Relaxed crystal structures

MoSb2O6 (C2/m), relaxed in r2SCAN+rVV10:
{"group": "C2/m", "cell": {"a": 15.881, "b": 3.73, "c": 8.301, "beta": 99.45}, "sites": [["Sb", "4i", 0.1786, 0, 0.0854], ["Sb", "4i", 0.1632, 0, 0.5584], ["Mo", "4i", 0.4936, 0, 0.2829], ["O", "4i", 0.0032, 0, 0.6648], ["O", "4i", 0.2184, 0, 0.3584], ["O", "4i", 0.2559, 0, 0.8974], ["O", "4i", 0.3897, 0, 0.1752], ["O", "4i", 0.4108, 0, 0.5079], ["O", "4i", 0.4396, 0, 0.8588]]}

Bi2MoO6 (C2/m), relaxed in r2SCAN+rVV10:
{"group": "C2/m", "cell": {"a": 15.952, "b": 3.813, "c": 8.202, "beta": 102.23}, "sites": [["Bi", "4i", 0.1672, 0, 0.0727], ["Bi", "4i", 0.1768, 0, 0.6007], ["Mo", "4i", 0.497, 0, 0.293], ["O", "4i", 0.0059, 0, 0.6848], ["O", "4i", 0.2299, 0, 0.3626], ["O", "4i", 0.2532, 0, 0.8824], ["O", "4i", 0.3888, 0, 0.1689], ["O", "4i", 0.4202, 0, 0.4948], ["O", "4i", 0.432, 0, 0.8426]]}

WSb2O6 (C2/m), relaxed in r2SCAN+rVV10:
{"group": "C2/m", "cell": {"a": 16.95, "b": 3.705, "c": 8.25, "beta": 104.28}, "sites": [["Sb", "4i", 0.1595, 0, 0.001], ["Sb", "4i", 0.1935, 0, 0.6052], ["W", "4i", 0.4979, 0, 0.2967], ["O", "4i", 0.025, 0, 0.7081], ["O", "4i", 0.2417, 0, 0.3889], ["O", "4i", 0.2498, 0, 0.876], ["O", "4i", 0.3822, 0, 0.1487], ["O", "4i", 0.4269, 0, 0.5025], ["O", "4i", 0.4385, 0, 0.8379]]}

MoAs2O6 (Aea2), relaxed in r2SCAN+rVV10:
{"group": "Aea2", "cell": {"a": 5.089, "b": 18.293, "c": 5.419}, "sites": [["Mo", "4a", 0, 0, 0], ["As", "8b", 0.102, 0.1633, 0.4644], ["O", "8b", 0.1457, 0.093, 0.9405], ["O", "8b", 0.2245, 0.2134, 0.2016], ["O", "8b", 0.2529, 0.4695, 0.2015]]}
